Relaxed structures from a DFT study of an O vacancy holding one H in amorphous InGaZnO4 (cooled at 270 K/ps)

They can include metastable forms and reference structures, such as a clean host or a free molecule. Learned potentials proposed many of the starting structures, and made any amorphous part.

A periodic cell (Ga24HIn24O95Zn24, net moment 1 μB), relaxed in r2SCAN:
168
Lattice="13.0541 0 0 0 13.0541 0 0 0 13.0541" pbc="T T T"
O 11.179 4.328 0.181
O 9.746 1.989 0.315
In 4.706 6.839 0.428
O 4.334 11.833 0.354
O 10.018 11.775 0.516
O 7.248 10.276 0.632
O 9.688 8.188 0.749
O 13.039 2.48 0.977
Zn 3.842 3.439 1.013
Zn 6.756 4.624 1.011
O 0.315 12.189 0.974
In 2.504 12.697 1.05
Ga 11.21 2.757 1.228
O 4.772 9.205 1.245
O 2.229 10.067 1.215
Zn 9.485 0.339 1.408
O 8.794 4.897 1.362
In 9.163 10.103 1.376
Ga 0.444 10.184 1.556
O 3.172 1.65 1.702
Zn 6.631 1.666 1.748
O 6.294 6.358 1.711
Zn 12.385 6.973 1.758
In 5.68 11.041 1.887
O 0.454 5.2 1.988
Zn 9.448 6.668 1.953
O 3.101 7.017 1.999
O 5.734 3.341 2.063
Ga 3.2 8.856 2.218
O 13.04 8.606 2.448
O 5.737 0.073 2.532
In 1.467 2.529 2.539
O 11.122 0.654 2.599
Ga 12.706 12.868 2.607
O 8.298 1.192 2.687
O 2.899 4.171 2.714
Ga 2.053 5.8 2.824
O 10.961 3.322 2.982
O 2.882 12.308 3.044
Zn 9.118 4.216 3.124
O 11.079 6.415 3.121
O 10.007 9.939 3.234
O 13.044 11.11 3.261
Zn 4.091 0.704 3.459
Ga 6.667 6.448 3.476
Zn 4.684 3.853 3.644
O 6.935 10.919 3.599
O 8.473 6.127 3.717
In 12.411 4.719 3.808
O 3.449 9.103 3.958
In 11.941 9.321 4.037
In 9.969 1.556 4.181
O 6.361 8.089 4.196
In 7.081 13.044 4.204
Zn 1.552 12.052 4.321
O 5.232 5.615 4.359
O 1.069 6.132 4.37
O 0.757 3.029 4.531
O 4.045 2.271 4.644
H 0.295 0.11 4.724
Ga 9.49 10.879 4.733
O 9.105 12.653 4.663
O 9.044 3.357 4.814
Ga 6.714 9.705 4.969
In 10.031 6.482 5.13
In 4.518 7.628 5.135
O 5.155 12.798 5.344
Zn 2.349 9.673 5.427
O 6.902 1.812 5.46
O 0.477 8.955 5.498
Zn 13.016 1.543 5.611
O 11.473 5.051 5.613
O 10.917 8.306 5.64
O 11.168 10.905 5.608
Ga 1.245 7.233 5.829
O 8.312 9.983 5.84
O 11.159 1.493 5.994
In 2.549 3.022 6.008
O 2.385 11.49 5.97
O 5.238 9.668 6.068
Ga 7.863 3.211 6.19
Ga 5.304 1.361 6.255
O 3.165 4.995 6.285
O 2.856 7.973 6.313
Zn 5.026 4.973 6.368
Zn 4.419 11.458 6.521
Zn 10.78 12.525 6.577
O 6.798 4.553 6.751
Zn 12.142 9.619 6.762
O 8.957 6.888 6.861
Zn 9.389 8.754 6.908
O 1.418 1.307 6.952
O 5.356 6.907 7.07
Zn 1.136 12.38 7.197
O 9.25 0.337 7.328
O 4.223 2.455 7.273
In 12.466 4.769 7.347
O 0.733 6.478 7.429
Ga 10.313 1.85 7.782
O 8.89 3.096 7.798
O 1.246 3.772 7.792
In 7.249 6.386 7.821
O 12.315 12.345 7.753
O 6.023 0.61 7.95
Zn 2.451 5.424 8.03
In 4.941 8.755 8.055
Zn 7.748 12.938 8.276
O 11.659 3.091 8.365
O 4.618 10.835 8.377
O 12.651 9.23 8.552
O 9.722 9.686 8.63
Ga 1.308 2.153 8.663
O 6.968 8.417 8.742
O 1.869 11.695 8.793
O 11.795 5.732 9.138
Zn 12.937 7.258 9.075
In 4.764 1.692 9.155
O 3.244 8.41 9.164
O 10.565 0.952 9.486
Ga 8.432 3.663 9.497
O 7.486 5.218 9.545
Ga 8.063 9.695 9.466
In 1.753 9.778 9.49
O 7.354 11.413 9.454
Ga 12.073 12.95 9.478
Ga 11.249 9.795 9.645
O 2.789 2.116 9.814
Ga 5.526 11.387 9.835
O 0.523 0.941 9.857
O 2.928 5.464 9.855
Ga 11.598 4.118 9.964
O 7.983 2.056 10.409
O 11.74 11.37 10.448
In 2.432 12.749 10.45
O 4.657 12.933 10.48
O 5.266 3.035 10.624
Zn 2.867 7.192 10.622
O 0.901 8.057 10.564
O 9.937 3.762 10.729
O 11.171 8.519 11.013
O 12.95 3.664 11.07
In 3.443 3.972 11.156
In 9.992 1.631 11.337
Zn 7.265 6.066 11.27
O 8.411 9.202 11.259
O 5.477 10.191 11.284
O 2.245 10.79 11.276
Ga 6.734 2.672 11.65
O 9.206 6.26 11.741
O 11.846 0.715 11.924
In 0.606 1.881 11.996
Ga 9.665 7.975 11.953
Ga 12.807 8.322 11.979
O 6.304 7.45 12.14
Ga 6.768 9.222 12.213
O 2.186 0.576 12.275
O 7.537 4.215 12.272
O 3.332 7.855 12.304
Zn 5.129 0.124 12.364
In 3.646 9.911 12.484
In 11.845 11.787 12.53
Ga 9.455 4.647 12.627
O 2.025 3.603 12.652
O 4.568 4.79 12.842
O 6.4 1.374 12.873
In 0.211 4.746 12.912
O 12.729 6.786 12.924
O 12.576 9.845 12.998

A periodic cell (Ga24HIn24O95Zn24, net moment 1 μB), relaxed in HSE06:
168
Lattice="13.0541 0 0 0 13.0541 0 0 0 13.0541" pbc="T T T"
O 11.169 4.368 0.18
O 9.791 1.989 0.314
In 4.703 6.832 0.413
O 4.319 11.847 0.369
O 10.032 11.771 0.513
O 7.255 10.28 0.65
O 9.68 8.201 0.753
O 13.037 2.507 0.966
Zn 3.829 3.452 0.995
Zn 6.76 4.63 1.02
O 0.302 12.181 0.992
In 2.489 12.715 1.05
Ga 11.218 2.808 1.22
O 2.224 10.046 1.223
O 4.773 9.232 1.253
Zn 9.525 0.35 1.416
O 8.789 4.898 1.364
In 9.172 10.115 1.371
Ga 0.442 10.189 1.552
O 3.151 1.661 1.668
Zn 6.636 1.664 1.746
O 6.27 6.357 1.714
Zn 12.372 6.974 1.75
In 5.68 11.056 1.884
O 5.727 3.341 2.046
O 0.435 5.22 1.971
Zn 9.432 6.673 1.958
O 3.094 7.02 1.978
Ga 3.211 8.852 2.218
O 12.962 8.634 2.429
O 5.733 0.079 2.541
In 1.461 2.516 2.538
Ga 12.713 12.865 2.635
O 11.118 0.617 2.656
O 8.299 1.177 2.685
O 2.875 4.174 2.671
Ga 2.042 5.8 2.791
O 10.97 3.322 2.98
O 2.878 12.342 3.032
Zn 9.145 4.227 3.136
O 11.062 6.392 3.116
O 9.996 9.983 3.232
O 0.017 11.109 3.277
Zn 4.084 0.747 3.425
Ga 6.657 6.455 3.474
Zn 4.659 3.865 3.617
O 6.899 10.928 3.601
O 8.461 6.127 3.724
In 12.415 4.718 3.803
O 3.439 9.094 3.957
In 11.923 9.358 4.034
In 9.953 1.534 4.191
O 6.355 8.094 4.19
In 7.067 13.044 4.202
O 1.075 6.114 4.346
Zn 1.582 12.03 4.324
O 5.218 5.629 4.352
O 0.754 3.037 4.512
O 4.004 2.293 4.601
H 0.306 0.131 4.67
Ga 9.48 10.894 4.745
O 9.07 12.657 4.686
O 9.042 3.332 4.812
Ga 6.704 9.71 4.959
In 10.034 6.49 5.121
In 4.525 7.648 5.136
Zn 2.32 9.63 5.428
O 5.195 12.774 5.391
O 6.901 1.804 5.476
O 0.455 8.915 5.482
Zn 13.011 1.562 5.593
O 11.49 5.081 5.605
O 10.885 8.322 5.611
O 11.16 10.903 5.613
Ga 1.235 7.198 5.808
O 8.298 9.98 5.827
O 11.155 1.484 5.993
In 2.573 2.976 6.006
O 2.371 11.45 5.979
O 5.234 9.646 6.067
Ga 7.862 3.208 6.189
Ga 5.371 1.289 6.338
O 3.184 4.924 6.319
Zn 5.04 5.006 6.344
O 2.846 7.924 6.283
Zn 4.398 11.422 6.514
Zn 10.817 12.524 6.594
O 6.805 4.554 6.742
Zn 12.127 9.571 6.749
O 8.953 6.882 6.846
O 1.412 1.305 6.94
Zn 9.359 8.752 6.905
O 5.381 6.921 7.063
Zn 1.152 12.38 7.22
O 4.195 2.328 7.277
In 12.454 4.767 7.344
O 9.283 0.311 7.363
O 0.727 6.46 7.413
Ga 10.308 1.848 7.782
O 8.869 3.074 7.804
O 1.216 3.754 7.791
In 7.26 6.373 7.813
O 12.334 12.354 7.782
O 6.084 0.637 8.028
Zn 2.428 5.389 8.032
In 4.976 8.754 8.063
Zn 7.796 12.924 8.338
O 11.617 3.122 8.355
O 4.673 10.824 8.377
O 12.639 9.232 8.547
O 9.719 9.671 8.639
Ga 1.329 2.142 8.655
O 6.983 8.408 8.75
O 1.908 11.686 8.805
O 11.805 5.738 9.131
Zn 12.942 7.267 9.057
O 3.264 8.429 9.142
In 4.757 1.682 9.182
O 10.579 0.981 9.501
Ga 8.434 3.659 9.5
O 7.493 5.217 9.535
Ga 8.07 9.685 9.485
In 1.779 9.78 9.501
O 7.364 11.4 9.494
Ga 12.072 12.964 9.5
Ga 11.249 9.8 9.645
O 0.539 0.943 9.85
O 2.794 2.132 9.817
O 2.942 5.47 9.851
Ga 5.534 11.382 9.852
Ga 11.586 4.131 9.956
O 8.002 2.067 10.434
O 0.908 8.074 10.548
O 11.725 11.375 10.45
In 2.425 12.737 10.467
O 4.643 12.923 10.486
O 5.262 3.024 10.638
Zn 2.889 7.209 10.601
O 9.933 3.778 10.73
O 11.172 8.528 11.02
O 12.907 3.661 11.085
In 3.442 3.983 11.143
In 10.016 1.657 11.342
Zn 7.267 6.074 11.262
O 8.406 9.2 11.274
O 5.481 10.206 11.313
O 2.27 10.783 11.276
Ga 6.739 2.675 11.655
O 9.2 6.277 11.746
O 11.861 0.703 11.9
In 0.6 1.895 11.991
Ga 9.669 7.986 11.96
Ga 12.816 8.328 11.967
O 6.309 7.457 12.151
Ga 6.767 9.227 12.233
O 2.139 0.559 12.273
O 7.533 4.22 12.274
O 3.364 7.87 12.287
Zn 5.136 0.117 12.367
In 3.649 9.918 12.505
In 11.849 11.789 12.53
O 2.007 3.617 12.61
Ga 9.445 4.669 12.627
O 4.544 4.804 12.821
O 6.407 1.37 12.868
In 0.206 4.755 12.902
O 12.752 6.795 12.91
O 12.607 9.859 12.971

A periodic cell (Ga24HIn24O95Zn24, charge -1), relaxed in r2SCAN:
168
Lattice="13.0541 0 0 0 13.0541 0 0 0 13.0541" pbc="T T T"
O 11.142 4.324 0.173
O 9.717 1.995 0.289
O 4.337 11.816 0.344
In 4.7 6.829 0.435
O 9.976 11.766 0.463
O 7.229 10.252 0.641
O 9.667 8.186 0.746
O 13.043 2.583 0.918
O 0.339 12.19 0.916
Zn 3.726 3.421 1.006
Zn 6.705 4.61 0.999
In 2.519 12.687 1.055
Ga 11.204 2.732 1.208
O 2.212 10.03 1.206
O 4.751 9.185 1.257
Zn 9.475 0.332 1.377
O 8.76 4.896 1.363
In 9.154 10.105 1.372
Ga 0.43 10.25 1.556
O 3.201 1.613 1.705
Zn 6.619 1.665 1.741
O 6.292 6.359 1.712
Zn 12.401 7.014 1.789
Zn 9.441 6.659 1.948
In 5.658 11.024 1.899
O 0.424 5.258 2.002
O 3.09 6.966 1.997
O 5.722 3.329 2.073
Ga 3.167 8.814 2.213
Ga 12.849 0.017 2.55
O 5.749 0.055 2.52
O 11.13 0.674 2.499
O 13.014 8.673 2.458
In 1.396 2.279 2.636
O 8.295 1.183 2.668
O 2.815 4.075 2.743
Ga 2.048 5.742 2.836
O 10.972 3.323 2.964
O 2.935 12.232 3.044
Zn 9.126 4.215 3.117
O 11.065 6.407 3.113
O 9.998 9.959 3.231
O 13.051 11.223 3.24
Zn 4.096 0.676 3.449
Ga 6.659 6.418 3.48
Zn 4.639 3.816 3.623
O 6.929 10.901 3.602
O 8.467 6.116 3.724
In 12.423 4.7 3.813
O 3.427 9.024 3.957
In 11.963 9.438 4.047
In 10.01 1.542 4.132
O 6.354 8.052 4.226
In 7.09 13.049 4.192
O 5.215 5.578 4.35
Zn 1.568 12.053 4.322
O 1.078 6.141 4.382
O 0.737 3.047 4.644
O 4.037 2.233 4.667
Ga 9.47 10.887 4.732
O 9.111 12.662 4.654
O 9.068 3.329 4.792
Ga 6.702 9.683 4.969
In 10.051 6.514 5.103
In 4.501 7.569 5.142
H 0.362 12.956 5.167
O 5.187 12.8 5.338
O 6.906 1.82 5.449
Zn 2.399 9.683 5.44
O 0.499 9 5.504
Zn 13.048 1.492 5.644
O 11.472 5.07 5.607
O 10.939 8.333 5.628
O 11.15 10.912 5.616
Ga 1.242 7.263 5.823
O 8.302 9.981 5.84
O 11.165 1.483 5.982
In 2.537 3.044 6.026
O 2.462 11.486 5.985
O 5.229 9.658 6.066
Ga 5.293 1.386 6.222
Ga 7.886 3.208 6.165
O 3.175 5.014 6.282
O 2.861 7.973 6.338
Zn 5.036 4.921 6.383
Zn 4.445 11.468 6.525
Zn 10.796 12.54 6.575
O 6.834 4.57 6.709
O 8.973 6.906 6.844
Zn 12.15 9.625 6.769
Zn 9.41 8.768 6.9
O 1.477 1.338 7.019
O 5.35 6.886 7.081
Zn 1.156 12.398 7.158
O 9.252 0.331 7.336
O 4.282 2.54 7.266
In 12.479 4.775 7.33
O 0.728 6.503 7.425
Ga 10.323 1.85 7.769
O 8.899 3.095 7.782
O 1.257 3.815 7.836
In 7.262 6.395 7.795
O 12.325 12.346 7.758
O 6.001 0.604 7.93
Zn 2.461 5.466 8.024
In 4.927 8.748 8.045
Zn 7.732 12.946 8.26
O 11.671 3.096 8.35
O 4.623 10.829 8.382
O 12.645 9.236 8.561
O 9.72 9.69 8.633
Ga 1.32 2.189 8.697
O 6.964 8.42 8.73
O 1.839 11.707 8.791
In 4.77 1.709 9.139
O 11.792 5.736 9.123
Zn 12.93 7.261 9.081
O 3.234 8.42 9.168
O 10.588 0.962 9.477
Ga 8.44 3.667 9.48
O 7.492 5.223 9.521
Ga 8.055 9.697 9.459
In 1.741 9.787 9.485
O 7.35 11.417 9.451
Ga 12.093 12.954 9.475
Ga 11.244 9.804 9.654
O 2.812 2.144 9.825
O 2.974 5.485 9.844
Ga 5.523 11.384 9.841
O 0.536 0.956 9.877
Ga 11.61 4.123 9.956
O 7.988 2.057 10.389
O 11.739 11.38 10.45
In 2.433 12.75 10.446
O 4.658 12.939 10.472
O 5.288 3.05 10.606
Zn 2.856 7.201 10.626
O 0.891 8.063 10.572
O 9.94 3.767 10.703
O 11.162 8.518 11.013
O 12.957 3.679 11.07
In 3.47 3.989 11.149
In 10.005 1.644 11.322
Zn 7.257 6.062 11.252
O 8.398 9.197 11.253
O 5.47 10.179 11.282
O 2.253 10.791 11.268
Ga 6.745 2.662 11.639
O 9.191 6.26 11.736
O 11.85 0.73 11.935
In 0.625 1.891 11.998
Ga 9.657 7.973 11.952
Ga 12.796 8.319 11.995
O 6.292 7.439 12.131
Ga 6.759 9.211 12.212
O 2.222 0.591 12.271
O 7.527 4.214 12.26
O 3.325 7.846 12.312
Zn 5.101 0.136 12.367
In 3.635 9.902 12.491
In 11.834 11.797 12.535
O 2.051 3.62 12.633
Ga 9.429 4.647 12.635
O 6.399 1.367 12.86
O 4.576 4.773 12.873
O 12.713 6.786 12.938
In 0.19 4.722 12.957
O 12.556 9.848 12.999

A periodic cell (Ga24HIn24O95Zn24, charge -1), relaxed in HSE06:
168
Lattice="13.0541 0 0 0 13.0541 0 0 0 13.0541" pbc="T T T"
O 11.135 4.389 0.165
O 9.778 1.992 0.295
In 4.7 6.818 0.419
O 4.321 11.83 0.358
O 9.996 11.763 0.464
O 9.659 8.2 0.749
O 7.239 10.259 0.657
O 13.028 2.599 0.9
O 0.324 12.178 0.931
Zn 3.703 3.433 0.992
Zn 6.716 4.613 1.011
In 2.502 12.705 1.055
Ga 11.206 2.819 1.191
O 2.207 10.003 1.211
O 4.756 9.21 1.261
Zn 9.532 0.342 1.401
O 8.763 4.892 1.362
In 9.165 10.118 1.369
Ga 0.432 10.247 1.551
O 3.174 1.624 1.686
Zn 6.631 1.66 1.739
O 6.272 6.356 1.714
Zn 12.395 7.007 1.783
Zn 9.43 6.661 1.95
In 5.66 11.038 1.894
O 0.415 5.258 1.988
O 3.088 6.965 1.978
O 5.725 3.326 2.063
Ga 3.184 8.806 2.21
O 12.937 8.694 2.438
O 5.745 0.061 2.525
O 11.115 0.589 2.61
In 1.373 2.265 2.627
Ga 12.84 13.052 2.571
O 8.299 1.166 2.67
O 2.804 4.074 2.72
Ga 2.044 5.737 2.808
O 10.985 3.315 2.962
O 2.928 12.262 3.032
Zn 9.151 4.221 3.128
O 11.052 6.379 3.105
O 9.985 10.004 3.232
O 0.027 11.214 3.252
Zn 4.089 0.711 3.418
Ga 6.652 6.426 3.478
Zn 4.629 3.821 3.603
O 6.89 10.91 3.604
O 8.458 6.114 3.727
In 12.431 4.696 3.811
O 3.425 9.021 3.951
In 11.945 9.472 4.041
In 9.988 1.515 4.157
O 6.354 8.058 4.215
In 7.069 13.048 4.193
O 5.205 5.595 4.345
Zn 1.59 12.052 4.329
O 1.082 6.12 4.357
O 0.743 3.046 4.63
O 4.035 2.243 4.655
Ga 9.463 10.904 4.749
O 9.063 12.665 4.693
O 9.066 3.307 4.794
Ga 6.695 9.688 4.958
In 10.056 6.517 5.093
In 4.512 7.598 5.14
H 0.353 12.958 5.157
Zn 2.366 9.645 5.433
O 5.204 12.787 5.37
O 6.898 1.817 5.454
O 0.477 8.954 5.48
Zn 13.04 1.503 5.64
O 11.492 5.097 5.599
O 10.905 8.345 5.597
O 11.143 10.907 5.627
Ga 1.236 7.226 5.803
O 8.29 9.977 5.828
O 11.157 1.48 5.992
In 2.549 3.011 6.015
O 2.445 11.447 5.992
O 5.228 9.638 6.064
Ga 7.879 3.203 6.163
Ga 5.314 1.356 6.255
O 3.18 4.957 6.308
O 2.852 7.931 6.305
Zn 5.042 4.958 6.357
Zn 4.426 11.44 6.516
Zn 10.834 12.534 6.606
O 6.832 4.567 6.702
O 8.968 6.894 6.826
Zn 12.137 9.562 6.751
Zn 9.38 8.761 6.895
O 1.479 1.339 7.008
O 5.374 6.901 7.071
Zn 1.168 12.399 7.182
O 4.247 2.455 7.274
In 12.463 4.777 7.334
O 9.285 0.301 7.378
O 0.722 6.486 7.409
Ga 10.312 1.848 7.772
O 8.868 3.068 7.789
O 1.222 3.798 7.844
In 7.271 6.38 7.785
O 12.347 12.372 7.795
O 6.039 0.629 7.967
Zn 2.437 5.427 8.029
In 4.962 8.748 8.051
O 11.615 3.138 8.342
Zn 7.752 12.931 8.284
O 4.67 10.817 8.38
O 12.637 9.238 8.553
O 9.718 9.671 8.639
Ga 1.352 2.177 8.688
O 6.98 8.409 8.736
O 1.881 11.704 8.806
O 11.802 5.747 9.124
Zn 12.939 7.273 9.063
O 3.255 8.436 9.146
In 4.775 1.7 9.152
O 10.601 0.999 9.493
Ga 8.44 3.662 9.483
O 7.498 5.222 9.511
Ga 8.062 9.69 9.471
In 1.772 9.794 9.495
O 7.355 11.404 9.474
Ga 12.092 12.978 9.509
Ga 11.246 9.808 9.649
O 2.827 2.151 9.829
O 2.986 5.487 9.844
O 0.555 0.967 9.873
Ga 5.529 11.379 9.854
Ga 11.596 4.139 9.951
O 8.006 2.07 10.418
O 11.726 11.382 10.449
In 2.434 12.746 10.465
O 4.652 12.931 10.476
O 5.288 3.039 10.613
Zn 2.878 7.218 10.605
O 0.903 8.083 10.555
O 9.933 3.785 10.711
O 11.166 8.527 11.018
O 12.915 3.677 11.085
In 3.471 3.992 11.137
Zn 7.258 6.075 11.239
In 10.022 1.665 11.329
O 8.394 9.201 11.264
O 5.476 10.197 11.31
O 2.283 10.787 11.269
Ga 6.747 2.668 11.645
O 9.183 6.285 11.733
O 11.863 0.706 11.892
In 0.612 1.9 11.988
Ga 9.66 7.991 11.956
Ga 12.81 8.325 11.981
O 6.298 7.448 12.141
Ga 6.76 9.219 12.231
O 2.176 0.578 12.272
O 7.522 4.225 12.261
O 3.36 7.858 12.295
Zn 5.117 0.124 12.368
In 3.639 9.907 12.51
In 11.84 11.79 12.529
O 2.034 3.63 12.596
Ga 9.418 4.68 12.624
O 6.406 1.366 12.855
In 0.196 4.737 12.938
O 4.551 4.779 12.855
O 12.755 6.796 12.928
O 12.588 9.857 12.973

A periodic cell (Ga24HIn24O95Zn24, charge +1), relaxed in r2SCAN:
168
Lattice="13.0541 0 0 0 13.0541 0 0 0 13.0541" pbc="T T T"
O 9.615 2.168 0.104
O 11.26 4.182 0.227
O 9.908 11.818 0.338
O 4.255 11.787 0.431
In 4.771 6.987 0.461
O 9.706 8.151 0.724
O 7.26 10.207 0.669
O 0.187 2.528 1.039
Zn 3.753 3.852 0.95
Zn 6.712 4.581 0.98
In 2.275 12.41 0.987
Zn 9.318 0.443 1.142
O 2.096 10.135 1.14
O 0.137 12.154 1.144
Ga 11.328 2.554 1.226
O 4.71 9.174 1.27
In 9.238 10.103 1.265
O 8.751 4.828 1.4
Ga 0.281 10.131 1.559
Zn 6.516 1.587 1.674
O 6.278 6.314 1.733
Zn 12.299 6.944 1.727
O 5.523 3.243 1.859
Zn 9.384 6.642 1.924
In 5.69 10.973 1.9
O 0.493 5.296 2.017
O 11.045 0.842 2.096
O 2.871 0.882 2.245
O 3.148 7.156 2.294
Ga 3.14 9.002 2.288
O 12.946 8.559 2.464
O 8.207 1.123 2.594
O 5.652 13.049 2.558
In 1.475 2.366 2.747
O 2.883 4.141 2.715
Ga 2.036 5.844 2.912
Ga 12.374 12.763 2.907
O 11.08 3.266 2.99
Zn 9.266 4.198 3.107
O 11.023 6.298 3.076
O 10.015 10.002 3.159
O 13.005 10.977 3.322
Ga 6.648 6.41 3.497
Zn 4.716 3.677 3.591
O 3.218 10.252 3.591
Zn 4.046 0.458 3.687
O 8.456 6.196 3.715
O 6.854 10.814 3.654
O 0.562 0.748 3.787
In 12.421 4.753 3.816
In 10.049 1.451 4.031
In 11.853 9.257 4.113
H 11.321 12.716 4.181
In 7.056 13.035 4.161
O 5.478 5.25 4.365
O 1.055 6.262 4.437
O 5.991 7.913 4.366
Zn 1.482 10.947 4.443
O 0.845 3.298 4.638
O 4.006 2.239 4.742
O 9.09 3.24 4.725
Ga 9.34 10.819 4.662
O 9.003 12.62 4.694
Ga 6.637 9.524 4.971
In 9.996 6.406 5.152
O 5.101 12.855 5.294
Zn 13.026 1.607 5.431
In 4.49 6.75 5.431
O 6.935 1.825 5.507
O 0.52 9.315 5.515
Zn 3.534 9.897 5.466
O 11.442 4.961 5.636
O 11.058 8.097 5.599
Ga 1.222 7.59 5.733
O 8.29 9.742 5.727
O 10.904 10.746 5.738
O 3.001 8.075 5.753
O 2.546 11.57 5.9
O 11.202 1.474 5.99
In 2.522 3.146 6.037
Ga 5.279 1.471 6.163
Ga 8.026 3.179 6.189
O 5.327 9.886 6.233
O 3.433 5.076 6.344
Zn 10.662 12.55 6.424
Zn 9.669 8.812 6.836
O 1.365 1.417 6.923
O 7.001 4.524 6.864
O 9.027 6.952 6.908
Zn 12.444 10.231 6.879
Zn 4.828 11.768 6.912
Zn 5.163 4.466 6.95
Zn 1.379 12.509 7.071
O 9.222 0.421 7.335
O 4.397 2.655 7.321
In 12.626 4.863 7.255
O 0.87 6.675 7.33
O 5.367 6.807 7.351
O 12.388 12.198 7.53
Ga 10.481 1.848 7.75
O 9.161 3.182 7.757
O 1.418 3.921 7.753
O 5.828 0.409 7.852
In 7.363 6.438 7.897
Zn 2.5 5.65 8.012
In 5.006 8.763 8.138
Zn 7.726 12.974 8.263
O 12.068 3.01 8.382
Ga 1.087 2.27 8.639
O 12.713 9.301 8.569
O 9.778 9.722 8.619
O 4.574 10.811 8.577
O 6.998 8.461 8.8
O 1.76 11.739 8.765
Zn 13.002 7.339 9.005
O 3.155 8.339 8.979
O 11.977 5.72 9.074
In 4.704 1.633 9.16
Ga 12.21 12.8 9.289
O 10.751 0.885 9.386
Ga 8.572 3.701 9.442
In 1.773 9.806 9.449
Ga 8.137 9.726 9.46
O 7.368 11.443 9.46
O 7.583 5.222 9.585
O 2.723 2.125 9.731
Ga 11.28 9.77 9.673
O 0.517 0.896 9.848
O 3.037 5.528 9.819
Ga 11.794 4.125 9.943
Ga 5.571 11.397 9.968
O 8.048 2.06 10.277
O 11.8 11.377 10.436
In 2.401 12.803 10.399
O 4.641 12.947 10.518
O 5.293 2.977 10.593
O 10.107 3.718 10.6
Zn 2.871 7.24 10.611
O 0.938 8.083 10.571
O 11.189 8.426 10.965
O 0.075 3.695 11.103
In 3.52 4.024 11.091
In 10.099 1.622 11.204
O 8.495 9.169 11.25
O 2.304 10.827 11.222
Zn 7.327 5.975 11.364
O 5.524 10.18 11.362
Ga 6.804 2.572 11.578
O 9.268 6.106 11.863
Ga 9.703 7.846 11.935
In 0.687 1.888 12.042
Ga 12.807 8.291 11.968
O 11.877 0.837 12.087
O 6.386 7.445 12.156
Ga 6.865 9.2 12.203
O 2.235 0.54 12.315
O 7.545 4.113 12.272
O 3.325 7.877 12.312
Zn 4.949 0.15 12.449
In 3.652 9.913 12.464
In 11.825 11.863 12.538
O 2.215 3.607 12.692
Ga 9.486 4.407 12.737
O 4.633 5.002 12.728
O 6.399 1.269 12.793
O 12.729 6.749 12.906
In 0.264 4.699 13.018
O 12.484 9.842 12.96
